Relaxed point defects in CuCd2InSe4 (Cm)

Each is one defect in a periodic cell, named by the atoms that it adds and removes. Nearby atoms may have rearranged, and its site needn't be the most stable one. Unless it was free, the lattice is the bulk crystal's, which may come from another functional.

One Se vacancy (Cd12Cu6In6Se23, charge +2), relaxed in r2SCAN+rVV10:
47
Lattice="-7.7992 -6.2912 -0.0221 7.7992 -6.2912 0.0221 1.0259 -6.2912 12.8342" pbc="T T T"
Cu 7.791 -6.287 0.029
Cu -0.015 -4.166 -0.001
Se 0.198 -10.489 1.188
Se 0.139 -6.286 1.151
Se 0.197 -2.086 1.19
Se -3.919 -6.295 1.926
Se 3.866 -8.453 1.981
Se 3.867 -4.143 1.984
Cd 2.5 -6.298 2.123
Cd 2.356 -10.542 2.628
Cd -5.441 -8.344 2.601
In -1.571 -10.503 3.055
In 6.224 -8.372 3.076
In -1.589 -6.293 3.058
Se -1.564 -12.583 4.702
Se -1.668 -8.385 4.689
Se -1.666 -4.199 4.687
Se 2.391 -10.444 5.222
Se -5.414 -8.429 5.194
Cd 0.958 -12.581 5.7
Cd 0.581 -8.819 5.897
Cd 0.581 -3.764 5.898
Cu 4.445 -10.515 6.488
Cu -3.366 -8.36 6.461
Cu -2.827 -12.583 6.765
Se -3.15 -10.447 7.637
Se 4.6 -12.585 7.67
Se 4.65 -8.427 7.662
Se 0.465 -12.583 8.313
Se 0.498 -8.307 8.407
Se 0.497 -4.272 8.409
Cd -0.936 -14.703 9.11
Cd -0.935 -10.461 9.106
Cd -1.078 -6.29 9.153
In 2.779 -12.579 9.508
In -4.939 -10.491 9.515
In 2.86 -8.382 9.539
Se 2.784 -14.675 11.135
Se -5.01 -12.581 11.129
Se 2.782 -10.486 11.14
Se -1.088 -14.679 11.676
Se 6.687 -12.583 11.743
Se -1.091 -10.487 11.671
Cd 5.248 -14.697 12.145
Cd -2.543 -12.582 12.12
Cd 5.249 -10.468 12.148
Cu 1.018 -14.696 12.831

One Se vacancy (Cd12Cu6In6Se23, charge -2), relaxed in r2SCAN+rVV10:
47
Lattice="-7.7992 -6.2912 -0.0221 7.7992 -6.2912 0.0221 1.0259 -6.2912 12.8342" pbc="T T T"
Cu -0.029 -8.372 0.024
Cu -0.038 -4.209 0.018
Cd -3.736 -6.296 0.32
Se 0.546 -6.289 1.105
Se 0.175 -10.499 1.182
Se 0.169 -2.086 1.182
Se 3.805 -8.592 2.047
Se 3.808 -3.997 2.047
Cd 2.529 -11.1 2.413
Cd -5.274 -7.788 2.386
In -1.738 -6.289 2.612
Cd 2.561 -6.293 2.725
In -1.587 -10.427 3.078
In 6.209 -8.451 3.101
Se -1.562 -12.584 4.671
Se -1.532 -8.359 4.672
Se -1.528 -4.225 4.674
Se -5.402 -8.339 5.029
Se 2.404 -10.54 5.056
Se 2.354 -6.293 5.327
Cd 0.917 -8.467 5.648
Cd 0.927 -12.584 5.735
Cd 0.916 -4.12 5.656
Cu -3.337 -8.407 6.337
Cu -3.297 -12.582 6.436
Cu 4.473 -10.458 6.365
Se 4.617 -12.582 7.606
Se -3.147 -10.469 7.647
Se 4.654 -8.403 7.675
Se 0.461 -8.464 8.344
Se 0.474 -12.589 8.375
Se 8.263 -10.419 8.373
Cd -0.954 -6.297 9
Cd -1.027 -14.637 9.265
Cd -1.027 -10.54 9.257
In 2.848 -12.587 9.507
In -4.979 -10.541 9.494
In 2.813 -8.344 9.513
Se 2.787 -14.71 11.113
Se 2.784 -10.463 11.113
Se -4.934 -12.588 11.167
Se 6.619 -12.585 11.625
Se -1.231 -14.52 11.86
Se -1.236 -10.655 11.852
Cd 5.246 -14.717 12.259
Cd 5.241 -10.455 12.257
Cu 8.752 -12.583 12.783

One Se vacancy (Cd12Cu6In6Se23, charge -1, atomic moments summing to 0.6 μB), relaxed in r2SCAN+rVV10:
47
Lattice="-7.7992 -6.2912 -0.0221 7.7992 -6.2912 0.0221 1.0259 -6.2912 12.8342" pbc="T T T"
Cu -0.02 -8.386 0.042
Cu -0.023 -4.187 0.038
Cd -3.754 -6.295 0.183
Se 0.247 -10.521 1.187
Se 0.326 -6.286 1.217
Se 0.245 -2.062 1.191
Se 3.823 -8.532 2.023
Se 3.822 -4.058 2.021
Cd 2.63 -11.022 2.406
Cd -5.173 -7.863 2.384
Cd 2.472 -6.295 2.723
In -1.804 -6.294 2.835
In -1.564 -10.472 3.048
In 6.236 -8.407 3.075
Se -1.577 -12.584 4.687
Se -1.559 -8.386 4.664
Se -1.557 -4.203 4.666
Se 2.386 -10.537 5.036
Se -5.416 -8.338 5.013
Se 2.359 -6.291 5.327
Cd 0.916 -8.45 5.647
Cd 0.916 -12.582 5.73
Cd 0.916 -4.133 5.653
Cu -3.368 -8.405 6.339
Cu 4.435 -10.476 6.364
Cu -3.304 -12.588 6.472
Se 4.613 -12.587 7.601
Se -3.144 -10.462 7.655
Se 4.655 -8.421 7.679
Se 0.47 -8.465 8.334
Se 0.468 -12.587 8.365
Se 8.271 -10.416 8.362
Cd -0.95 -6.296 8.98
Cd -1.017 -14.638 9.257
Cd -1.015 -10.534 9.252
In 2.836 -12.585 9.492
In -4.979 -10.521 9.496
In 2.816 -8.36 9.514
Se 2.785 -14.687 11.13
Se 2.784 -10.482 11.127
Se -4.946 -12.587 11.159
Se 6.649 -12.585 11.608
Se -1.209 -14.534 11.86
Se -1.21 -10.638 11.856
Cd 5.258 -14.705 12.226
Cd 5.254 -10.467 12.224
Cu 8.755 -12.584 12.779

One In vacancy (Cd12Cu6In5Se24, charge -3), relaxed in r2SCAN+rVV10:
47
Lattice="-7.7992 -6.2912 -0.0221 7.7992 -6.2912 0.0221 1.0259 -6.2912 12.8342" pbc="T T T"
Cu -0.023 -12.576 0.067
Cu 0.014 -8.346 0.087
Cu 0.014 -4.235 0.094
Se 0.097 -6.293 1.238
Se 0.201 -10.482 1.265
Se 0.201 -2.095 1.261
Se 3.835 -8.377 2.007
Se 3.835 -4.214 2.007
Se -3.666 -6.295 2.103
Cd 2.496 -10.653 2.612
Cd -5.303 -8.23 2.589
Cd 2.222 -6.298 2.62
In -1.609 -10.376 3.151
In 6.191 -8.499 3.171
Se -1.62 -8.302 4.632
Se -1.618 -4.283 4.628
Se -1.575 -12.584 4.677
Se 2.318 -10.457 5.244
Se -5.478 -8.421 5.223
Se 2.307 -6.293 5.253
Cd 0.763 -8.392 5.621
Cd 0.764 -4.194 5.62
Cd 0.898 -12.586 5.688
Cu -3.299 -8.417 6.347
Cu 4.499 -10.45 6.358
Cu 4.429 -6.296 6.395
Se 4.632 -12.579 7.617
Se -3.155 -10.501 7.623
Se 4.645 -8.378 7.649
Se 0.514 -8.389 8.331
Se 0.502 -12.587 8.35
Se 8.315 -10.492 8.353
Cd -0.965 -14.698 9.09
Cd -0.966 -10.475 9.089
Cd -0.966 -6.294 9.054
In 2.857 -12.586 9.513
In -4.943 -10.504 9.495
In 2.854 -8.38 9.518
Se 2.776 -14.696 11.145
Se 2.773 -10.476 11.148
Se -4.995 -12.586 11.156
Se -1.092 -14.68 11.668
Se 6.695 -12.587 11.674
Se -1.089 -10.494 11.668
Cd 5.247 -14.698 12.229
Cd 5.245 -10.477 12.229
Cd -2.546 -12.586 12.373

One In vacancy (Cd12Cu6In5Se24, charge -2, atomic moments summing to 0.8 μB), relaxed in r2SCAN+rVV10:
47
Lattice="-7.7992 -6.2912 -0.0221 7.7992 -6.2912 0.0221 1.0259 -6.2912 12.8342" pbc="T T T"
Cu -0.002 -8.333 0.072
Cu 7.765 -6.288 0.081
Cu -0.001 -4.259 0.076
Se 0.2 -10.473 1.279
Se 0.08 -6.297 1.293
Se 0.198 -2.111 1.273
Se 3.828 -8.375 2.003
Se 3.828 -4.212 2.004
Se -3.664 -6.296 2.109
Cd 2.512 -10.652 2.626
Cd -5.291 -8.229 2.602
Cd 2.245 -6.295 2.639
In -1.632 -10.378 3.169
In 6.168 -8.493 3.189
Se -1.62 -8.294 4.627
Se -1.62 -4.285 4.625
Se -1.574 -12.582 4.68
Se 2.319 -10.455 5.247
Se -5.477 -8.424 5.224
Se 2.306 -6.293 5.26
Cd 0.763 -8.392 5.619
Cd 0.763 -4.193 5.617
Cd 0.906 -12.587 5.684
Cu -3.296 -8.423 6.339
Cu 4.5 -10.447 6.356
Cu 4.428 -6.296 6.396
Se 4.628 -12.581 7.617
Se -3.156 -10.5 7.626
Se 4.642 -8.378 7.653
Se 0.498 -12.588 8.343
Se 8.31 -10.492 8.346
Se 0.508 -8.389 8.326
Cd -0.964 -6.293 9.043
Cd -0.958 -14.698 9.079
Cd -0.957 -10.478 9.079
In 2.844 -12.584 9.496
In -4.959 -10.509 9.48
In 2.836 -8.371 9.504
Se 2.804 -14.694 11.131
Se 2.802 -10.475 11.134
Se -4.984 -12.585 11.151
Se -1.087 -14.672 11.662
Se 6.705 -12.586 11.666
Se -1.085 -10.502 11.663
Cd 5.262 -14.695 12.239
Cd 5.26 -10.478 12.241
Cd -2.552 -12.586 12.389

One interstitial Se atom (Cd12Cu6In6Se25, charge -2), loosely relaxed in r2SCAN+rVV10:
49
Lattice="-7.7992 -6.2912 -0.0221 7.7992 -6.2912 0.0221 1.0259 -6.2912 12.8342" pbc="T T T"
Cu 0.073 -12.556 0.31
Se 0.31 -9.985 0.928
Se 0.299 -2.557 0.953
Se 0.349 -6.286 1.421
Se 4.027 -8.342 2.023
Se -3.893 -6.267 2.039
Se 4.03 -4.176 2.023
Cd 2.356 -10.368 2.592
Cd -5.454 -8.454 2.593
Se 0.384 -12.551 2.76
Cd 2.612 -6.256 2.823
In -1.35 -10.595 3.068
In 6.435 -8.206 3.11
In -1.549 -6.26 3.151
Se -1.59 -8.434 4.703
Se -1.593 -4.091 4.709
Se -1.975 -12.551 5.078
Se -5.481 -8.352 5.249
Se 2.316 -10.467 5.251
Se 2.154 -6.262 5.383
Cd 0.674 -12.552 5.593
Cd 0.819 -8.437 5.805
Cd 0.818 -4.092 5.812
Cu 4.412 -10.424 6.418
Cu -3.372 -8.395 6.403
Cu 4.155 -6.258 6.729
Se 4.757 -12.553 7.559
Se -3.267 -10.426 7.751
Se 4.524 -8.391 7.764
Se 0.523 -12.555 8.295
Se 8.249 -10.429 8.48
Se 0.449 -8.397 8.452
Cd -1.013 -14.578 9.057
Cd -1.011 -10.536 9.072
Cd -0.97 -6.27 9.178
In 2.903 -12.548 9.331
In -5.022 -10.424 9.627
In 2.775 -8.399 9.648
Se 2.894 -14.5 11.087
Se 2.88 -10.607 11.099
Se -5.099 -12.558 11.218
Se -1.149 -14.58 11.633
Se -1.146 -10.533 11.645
Se 6.841 -12.552 11.797
Cd 5.339 -14.631 12.233
Cd -2.653 -12.557 12.243
Cd 5.329 -10.478 12.233
Cu 1.007 -14.27 12.633
Cu 1.004 -10.859 12.669

One interstitial In atom (Cd12Cu6In7Se24, charge +3), loosely relaxed in r2SCAN+rVV10:
49
Lattice="-7.7992 -6.2912 -0.0221 7.7992 -6.2912 0.0221 1.0259 -6.2912 12.8342" pbc="T T T"
Cu -0.009 -12.561 0.084
Cu 0.022 -8.418 0.091
Cu -0.007 -4.247 0.095
Se 0.302 -6.328 1.236
Se 0.029 -2.111 1.203
Se 0.265 -10.502 1.262
Se 3.862 -8.428 2.018
Se -3.9 -6.305 2.019
Se 3.909 -4.175 2.043
Cd -5.59 -8.486 2.403
Cd 2.403 -10.488 2.745
Cd 2.471 -6.311 2.696
In -1.46 -6.117 3.044
In -1.523 -10.616 3.084
In 6.148 -8.396 3.198
Cu -3.484 -7.861 3.808
Se -1.341 -8.431 4.725
Se -1.553 -12.611 4.803
Se -1.543 -4.188 4.814
Se -5.482 -8.372 5.196
Se 2.433 -10.536 5.319
Se 2.459 -6.236 5.278
Cd 0.875 -12.498 5.828
Cd 0.902 -4.288 5.813
Cd 1.22 -8.366 5.931
Cu -3.301 -12.672 6.495
Cu 4.498 -10.478 6.517
In -3.274 -8.44 6.634
Se 4.668 -8.424 7.758
Se 4.709 -12.481 7.889
Se -3.084 -10.677 7.885
Se 0.534 -12.665 8.42
Se 8.356 -10.45 8.427
Se 0.491 -8.408 8.435
Cd -0.966 -14.713 9.205
Cd -0.769 -10.552 9.282
Cd -0.779 -6.259 9.254
In 2.84 -8.415 9.585
In 2.78 -12.601 9.697
In -5.013 -10.52 9.69
Se -5.002 -12.641 11.224
Se 2.786 -10.484 11.24
Se 2.828 -14.702 11.267
Se -1.042 -14.737 11.766
Se 6.708 -12.589 11.805
Se -1.104 -10.555 11.814
Cd 5.304 -14.708 12.23
Cd -2.52 -12.68 12.154
Cd 5.254 -10.5 12.219

One interstitial In atom (Cd12Cu6In7Se24, charge +1), relaxed in r2SCAN+rVV10:
49
Lattice="-7.7992 -6.2912 -0.0221 7.7992 -6.2912 0.0221 1.0259 -6.2912 12.8342" pbc="T T T"
Cu 0 -8.381 0.045
Cu 0.027 -12.526 0.09
Cu 0.018 -4.242 0.095
Se 0.235 -10.455 1.24
Se 0.235 -6.312 1.243
Se 0.267 -2.093 1.41
Se -3.953 -6.303 1.942
Se 3.863 -8.388 1.976
Se 3.848 -4.183 1.964
Cd 2.419 -10.493 2.699
Cd 2.42 -6.283 2.697
Cd -5.301 -8.389 2.828
In -1.604 -10.483 3.05
In -1.605 -6.288 3.05
In 6.163 -8.385 3.179
Se -1.616 -12.55 4.71
Se -1.639 -8.386 4.653
Se -1.615 -4.221 4.708
Se 2.323 -10.487 5.268
Se 2.326 -6.287 5.267
Se -5.513 -8.388 5.374
Cd 0.842 -8.386 5.569
Cd 0.84 -12.555 5.725
Cd 0.839 -4.222 5.727
Cu -3.371 -12.564 6.416
Cu 4.427 -10.493 6.434
Cu -3.353 -8.382 6.431
Se 4.688 -12.582 7.615
Se -3.11 -10.476 7.593
Se 4.711 -8.385 7.576
Se 0.481 -8.386 8.206
Se 0.519 -12.572 8.363
Se 8.316 -10.494 8.386
Cd -0.922 -14.677 9.052
Cd -0.945 -10.506 9.066
Cd -0.948 -6.268 9.067
In 2.884 -12.634 9.448
In -4.917 -10.434 9.424
In 2.88 -8.391 9.356
Se -4.966 -12.53 11.034
Se 2.745 -14.68 11.109
Se 2.833 -10.537 11.058
In 0.6 -8.385 11.354
Se -1.038 -14.678 11.637
Se 6.61 -12.52 11.725
Se -1.184 -10.547 11.702
Cd 5.135 -14.68 12.192
Cd -2.602 -12.711 12.17
Cd 5.196 -10.353 12.192

One interstitial In atom (Cd12Cu6In7Se24, charge +2, atomic moments summing to 0.7 μB), loosely relaxed in r2SCAN+rVV10:
49
Lattice="-7.7992 -6.2912 -0.0221 7.7992 -6.2912 0.0221 1.0259 -6.2912 12.8342" pbc="T T T"
Cu 0.023 -8.428 0.089
Cu 7.745 -6.284 0.103
Cu -0.042 -4.238 0.091
Se 0.313 -10.523 1.223
Se 0.37 -6.317 1.171
Se 0.004 -2.113 1.206
Se 3.878 -8.429 2.039
Se -3.853 -6.319 2.04
Se 3.921 -4.156 2.043
Cd -5.608 -8.469 2.411
Cd 2.436 -10.514 2.738
Cd 2.501 -6.298 2.69
In -1.484 -10.582 3.04
In -1.38 -6.136 3.003
In 6.168 -8.391 3.23
Cu -3.526 -7.848 3.883
Se -1.293 -8.384 4.581
Se -1.564 -12.571 4.787
Se -1.538 -4.208 4.802
Se -5.538 -8.36 5.156
Se 2.405 -10.515 5.313
Se 2.439 -6.25 5.276
Cd 0.868 -12.502 5.83
Cd 0.911 -4.269 5.821
Cd 1.141 -8.363 5.917
Cu 4.484 -10.447 6.482
Cu 4.488 -6.41 6.491
In -3.225 -8.469 6.71
Se 4.686 -8.429 7.752
Se 4.697 -12.345 7.942
Se -3.093 -10.85 7.983
Se 0.562 -12.658 8.434
Se 8.372 -10.455 8.443
Se 0.48 -8.411 8.448
Cd -0.948 -14.705 9.196
Cd -0.81 -6.247 9.241
Cd -0.792 -10.57 9.285
In 2.851 -8.417 9.565
In 2.811 -12.568 9.715
In -4.999 -10.562 9.716
Se 2.831 -14.706 11.25
Se -5.032 -12.685 11.254
Se 2.765 -10.447 11.258
Se -1.043 -14.737 11.763
Se 6.677 -12.591 11.798
Se -1.13 -10.565 11.821
Cd 5.289 -14.715 12.247
Cd -2.548 -12.693 12.169
Cd 5.235 -10.495 12.224

Se in place of one Cd atom (Cd11Cu6In6Se25, charge +2), loosely relaxed in r2SCAN+rVV10:
48
Lattice="-7.7992 -6.2912 -0.0221 7.7992 -6.2912 0.0221 1.0259 -6.2912 12.8342" pbc="T T T"
Cu -0.024 -8.384 0.02
Cu -0.022 -4.176 0.044
Cu -0.018 -12.563 0.103
Se 0.204 -6.288 1.214
Se 0.167 -10.457 1.275
Se 0.171 -2.098 1.274
Se 3.836 -8.408 1.939
Se -3.895 -6.299 1.906
Se 3.836 -4.191 1.938
Cd 2.43 -10.522 2.573
Cd -5.368 -8.369 2.555
Cd 2.415 -6.299 2.632
In -1.665 -10.518 3.11
In 6.138 -8.355 3.126
In -1.575 -6.291 3.083
Se -1.765 -12.584 4.731
Se -1.593 -8.396 4.713
Se -1.579 -4.186 4.705
Se 2.455 -10.609 5.24
Se -5.337 -8.276 5.223
Se 2.297 -6.302 5.231
Se 1.084 -12.591 5.354
Cd 0.857 -8.425 5.748
Cd 0.87 -4.173 5.749
Cu 4.487 -10.536 6.521
Cu -3.318 -8.329 6.527
Cu 4.348 -6.29 6.481
Se -3.226 -10.474 7.639
Se 4.575 -8.406 7.655
Se 4.639 -12.577 7.775
Se 0.475 -8.417 8.345
Se 0.478 -12.588 8.366
Se 8.272 -10.473 8.366
Cd -0.98 -14.653 9.046
Cd -0.98 -10.525 9.052
Cd -0.907 -6.302 9.139
In -5.017 -10.477 9.519
In 2.787 -8.395 9.539
In 2.733 -12.578 9.566
Se -5.024 -12.581 11.138
Se 2.808 -14.691 11.172
Se 2.801 -10.468 11.175
Se -1.063 -14.681 11.638
Se -1.053 -10.496 11.645
Se 6.735 -12.587 11.737
Cd 5.283 -14.708 12.144
Cd -2.525 -12.585 12.096
Cd 5.275 -10.471 12.141

Se in place of one In atom (Cd12Cu6In5Se25, charge +1), loosely relaxed in r2SCAN+rVV10:
48
Lattice="-7.7992 -6.2912 -0.0221 7.7992 -6.2912 0.0221 1.0259 -6.2912 12.8342" pbc="T T T"
Cu 0.003 -12.576 0.067
Se 0.163 -6.293 1.076
Se 0.264 -10.501 1.293
Se 0.265 -2.079 1.289
Se 3.855 -8.358 1.93
Se -3.764 -6.303 1.878
Se 3.855 -4.243 1.929
Cd 2.496 -10.476 2.722
Cd -5.308 -8.422 2.705
Cd 2.381 -6.3 2.723
Se -1.491 -6.293 2.801
In -1.614 -10.509 3.113
In 6.185 -8.373 3.133
Se -1.631 -12.587 4.738
Se -1.669 -8.557 4.812
Se -1.672 -4.033 4.814
Se 2.333 -10.502 5.293
Se -5.461 -8.387 5.277
Se 2.229 -6.298 5.29
Cd 0.849 -12.591 5.712
Cd 0.795 -8.443 5.702
Cd 0.793 -4.154 5.703
Cu 4.357 -6.293 6.433
Cu 4.437 -10.44 6.512
Cu -3.352 -8.442 6.492
Se 4.612 -12.586 7.694
Se -3.154 -10.539 7.67
Se 4.645 -8.343 7.689
Se 0.467 -12.586 8.347
Se 0.488 -8.38 8.349
Se 8.285 -10.502 8.373
Cd -0.932 -14.698 9.083
Cd -0.931 -10.473 9.084
Cd -0.971 -6.296 9.086
In 2.782 -12.581 9.503
In -4.996 -10.495 9.483
In 2.804 -8.375 9.503
Se 2.818 -14.679 11.126
Se -5.015 -12.581 11.139
Se 2.818 -10.483 11.126
Se -1.073 -14.705 11.667
Se 6.759 -12.586 11.694
Se -1.073 -10.466 11.668
Cd -2.517 -12.586 12.017
Cd 5.272 -14.655 12.142
Cd 5.274 -10.516 12.141
Cu 1.032 -14.754 12.821
Cu 1.033 -10.411 12.821

Cu in place of one Se atom (Cd12Cu7In6Se23, charge -3), relaxed in r2SCAN+rVV10:
48
Lattice="-7.7992 -6.2912 -0.0221 7.7992 -6.2912 0.0221 1.0259 -6.2912 12.8342" pbc="T T T"
Cu -0.338 -8.531 0.01
Cu 0.003 -12.577 0.056
Cu -0.359 -4.09 0.08
Cu 0.855 -6.311 0.365
Se 0.203 -10.464 1.286
Se 0.195 -2.113 1.288
Se -3.891 -6.299 1.997
Se 3.892 -8.31 2.136
Se 3.881 -4.29 2.138
In -1.019 -6.257 2.191
Cd -5.322 -8.396 2.628
Cd 2.072 -6.314 2.623
Cd 2.483 -10.489 2.655
In -1.568 -10.386 3.23
In 6.235 -8.48 3.265
Se -1.485 -8.139 4.544
Se -1.486 -4.435 4.559
Se -1.575 -12.573 4.771
Se -5.457 -8.394 5.246
Se 2.343 -10.477 5.272
Se 2.43 -6.293 5.263
Cd 0.887 -12.581 5.735
Cd 0.873 -8.337 5.718
Cd 0.882 -4.247 5.711
Cu 4.557 -10.537 6.318
Cu -3.238 -8.324 6.28
Cu -3.362 -12.559 6.58
Se -3.143 -10.397 7.593
Se 4.669 -8.444 7.581
Se 4.632 -12.582 7.725
Se 0.462 -12.581 8.397
Se 8.354 -10.478 8.388
Se 0.58 -8.391 8.372
Cd -0.988 -14.743 9.041
Cd -0.97 -10.404 9.042
Cd -0.891 -6.302 9.076
In 2.8 -12.584 9.558
In -4.878 -10.339 9.631
In 2.972 -8.587 9.679
Se -5.115 -12.584 11.037
Se 2.64 -14.456 11.419
Se 2.609 -10.792 11.482
Se -1.336 -14.689 11.639
Se -1.327 -10.47 11.639
Se 6.697 -12.575 11.702
Cd -2.796 -12.574 12.238
Cd 5.162 -14.591 12.356
Cd 5.144 -10.569 12.354

Cu in place of one Se atom (Cd12Cu7In6Se23, charge -2, atomic moments summing to 0.6 μB), relaxed in r2SCAN+rVV10:
48
Lattice="-7.7992 -6.2912 -0.0221 7.7992 -6.2912 0.0221 1.0259 -6.2912 12.8342" pbc="T T T"
Cu 0.007 -12.577 0.036
Cu -0.273 -8.588 0.019
Cu -0.295 -4.021 0.091
Cu 0.73 -6.299 0.324
Se 0.21 -10.505 1.321
Se 0.205 -2.067 1.329
Se -3.821 -6.299 1.991
Se 3.877 -8.34 2.086
Se 3.87 -4.261 2.09
In -1.021 -6.249 2.373
Cd 2.122 -6.31 2.543
Cd 2.503 -10.53 2.68
Cd -5.297 -8.36 2.656
In -1.592 -10.437 3.222
In 6.208 -8.42 3.254
Se -1.523 -8.216 4.562
Se -1.519 -4.348 4.574
Se -1.588 -12.571 4.806
Se 2.351 -6.292 5.188
Se 2.35 -10.476 5.281
Se -5.452 -8.394 5.258
Cd 0.85 -8.368 5.714
Cd 0.861 -4.215 5.714
Cd 0.904 -12.581 5.76
Cu -3.256 -8.344 6.323
Cu 4.545 -10.513 6.353
Cu -3.45 -12.565 6.527
Se -3.168 -10.432 7.606
Se 4.635 -8.418 7.605
Se 4.633 -12.578 7.71
Se 0.474 -12.585 8.405
Se 8.329 -10.476 8.383
Se 0.546 -8.399 8.361
Cd -0.996 -14.725 9.044
Cd -0.979 -10.432 9.046
Cd -0.906 -6.301 9.073
In 2.815 -12.589 9.561
In -4.915 -10.355 9.612
In 2.913 -8.572 9.656
Se -5.095 -12.587 11.048
Se 2.681 -14.489 11.406
Se 2.655 -10.758 11.466
Se -1.262 -14.67 11.653
Se 6.711 -12.582 11.694
Se -1.251 -10.498 11.654
Cd -2.765 -12.578 12.226
Cd 5.211 -14.626 12.305
Cd 5.198 -10.544 12.306

Cu in place of one In atom (Cd12Cu7In5Se24, charge -2), relaxed in r2SCAN+rVV10:
48
Lattice="-7.7992 -6.2912 -0.0221 7.7992 -6.2912 0.0221 1.0259 -6.2912 12.8342" pbc="T T T"
Cu -0.007 -12.575 0.049
Cu 0.004 -8.326 0.108
Cu -0.004 -4.237 0.116
Se 0.211 -10.477 1.245
Se 0.211 -2.094 1.247
Se 0.075 -6.287 1.355
Se 3.846 -8.382 1.985
Se -3.767 -6.301 2.041
Se 3.847 -4.223 1.985
Cd 2.468 -10.594 2.637
Cd -5.328 -8.304 2.617
Cd 2.287 -6.303 2.663
In -1.6 -10.4 3.117
In 6.198 -8.486 3.139
Cu -1.57 -6.302 3.102
Se -1.612 -8.268 4.606
Se -1.611 -4.331 4.601
Se -1.587 -12.588 4.682
Se -5.486 -8.418 5.231
Se 2.31 -10.464 5.25
Se 2.32 -6.294 5.277
Cd 0.785 -8.381 5.643
Cd 0.785 -4.208 5.642
Cd 0.881 -12.587 5.692
Cu -3.356 -12.585 6.409
Cu 4.479 -10.486 6.365
Cu -3.317 -8.382 6.352
Se 4.643 -12.579 7.634
Se -3.145 -10.477 7.614
Se 4.654 -8.401 7.639
Se 0.5 -12.586 8.347
Se 0.506 -8.398 8.331
Se 8.306 -10.486 8.353
Cd -0.962 -14.69 9.095
Cd -0.963 -10.483 9.095
Cd -0.953 -6.296 9.067
In 2.849 -12.586 9.508
In -4.951 -10.488 9.481
In 2.847 -8.396 9.504
Se -4.995 -12.587 11.13
Se 2.779 -14.683 11.153
Se 2.775 -10.49 11.157
Se -1.074 -14.679 11.677
Se 6.707 -12.588 11.678
Se -1.076 -10.497 11.677
Cd 5.256 -14.697 12.197
Cd 5.255 -10.479 12.197
Cd -2.544 -12.588 12.285

Cu in place of one In atom (Cd12Cu7In5Se24, charge -1, atomic moments summing to 0.9 μB), relaxed in r2SCAN+rVV10:
48
Lattice="-7.7992 -6.2912 -0.0221 7.7992 -6.2912 0.0221 1.0259 -6.2912 12.8342" pbc="T T T"
Cu -0.016 -12.576 0.036
Cu -0.024 -8.328 0.095
Cu -0.025 -4.245 0.098
Se 0.213 -10.474 1.26
Se 0.213 -2.102 1.26
Se 0.077 -6.29 1.379
Se 3.838 -8.382 1.98
Se -3.761 -6.299 2.04
Se 3.838 -4.215 1.981
Cd -5.319 -8.295 2.632
Cd 2.48 -10.595 2.653
Cd 2.315 -6.299 2.682
In -1.621 -10.402 3.121
In 6.179 -8.482 3.143
Cu -1.555 -6.302 3.114
Se -1.616 -8.262 4.612
Se -1.615 -4.335 4.607
Se -1.582 -12.588 4.678
Se -5.488 -8.421 5.234
Se 2.308 -10.462 5.254
Se 2.326 -6.295 5.284
Cd 0.793 -8.377 5.645
Cd 0.791 -4.213 5.644
Cd 0.89 -12.588 5.694
Cu -3.345 -12.587 6.405
Cu 4.481 -10.486 6.366
Cu -3.317 -8.385 6.351
Se 4.636 -12.58 7.64
Se -3.144 -10.478 7.613
Se 4.655 -8.402 7.639
Se 0.496 -12.587 8.343
Se 8.302 -10.488 8.348
Se 0.502 -8.396 8.326
Cd -0.954 -14.691 9.086
Cd -0.954 -10.484 9.085
Cd -0.951 -6.296 9.06
In 2.835 -12.586 9.502
In -4.963 -10.486 9.469
In 2.835 -8.395 9.493
Se 2.793 -14.682 11.148
Se -4.985 -12.585 11.118
Se 2.793 -10.49 11.149
Se -1.081 -14.674 11.669
Se 6.713 -12.588 11.675
Se -1.08 -10.501 11.669
Cd 5.263 -14.693 12.201
Cd 5.263 -10.483 12.203
Cd -2.552 -12.587 12.29

Cd in place of one Se atom (Cd13Cu6In6Se23, charge +2), relaxed in r2SCAN+rVV10:
48
Lattice="-7.7992 -6.2912 -0.0221 7.7992 -6.2912 0.0221 1.0259 -6.2912 12.8342" pbc="T T T"
Cu -0.024 -8.383 0.015
Cu 7.778 -6.287 0.038
Cu -0.026 -4.193 0.015
Se 0.183 -10.483 1.195
Se 0.163 -6.289 1.21
Se 0.181 -2.094 1.193
Se -3.985 -6.294 1.878
Se 3.819 -8.36 1.995
Se 3.824 -4.223 1.996
Cd 2.372 -10.495 2.62
Cd -5.431 -8.383 2.598
Cd 2.33 -6.29 2.636
In -1.604 -10.471 3.044
In -1.67 -6.293 3.016
In 6.189 -8.403 3.061
Se -1.577 -12.584 4.687
Se -1.639 -8.364 4.678
Se -1.637 -4.217 4.67
Se 2.345 -10.44 5.222
Se -5.455 -8.438 5.201
Cd 2.767 -6.293 5.542
Cd 0.933 -12.585 5.723
Cd 0.77 -8.47 5.691
Cd 0.763 -4.11 5.694
Cu 4.424 -10.524 6.425
Cu -3.379 -8.345 6.409
Cu -2.769 -12.586 6.827
Se -3.174 -10.429 7.647
Se 4.602 -12.579 7.653
Se 4.626 -8.449 7.672
Se 0.454 -12.584 8.328
Se 0.487 -8.334 8.3
Se 0.486 -4.253 8.302
Cd -0.927 -14.716 9.109
Cd -0.929 -10.453 9.107
Cd -1.033 -6.294 9.113
In 2.789 -12.581 9.501
In -5.008 -10.483 9.513
In 2.792 -8.384 9.537
Se 2.762 -14.675 11.132
Se -5.034 -12.578 11.116
Se 2.761 -10.487 11.132
Se -1.105 -14.695 11.675
Se 6.693 -12.583 11.705
Se -1.106 -10.471 11.674
Cd -2.551 -12.583 12.076
Cd 5.225 -14.667 12.164
Cd 5.226 -10.498 12.163
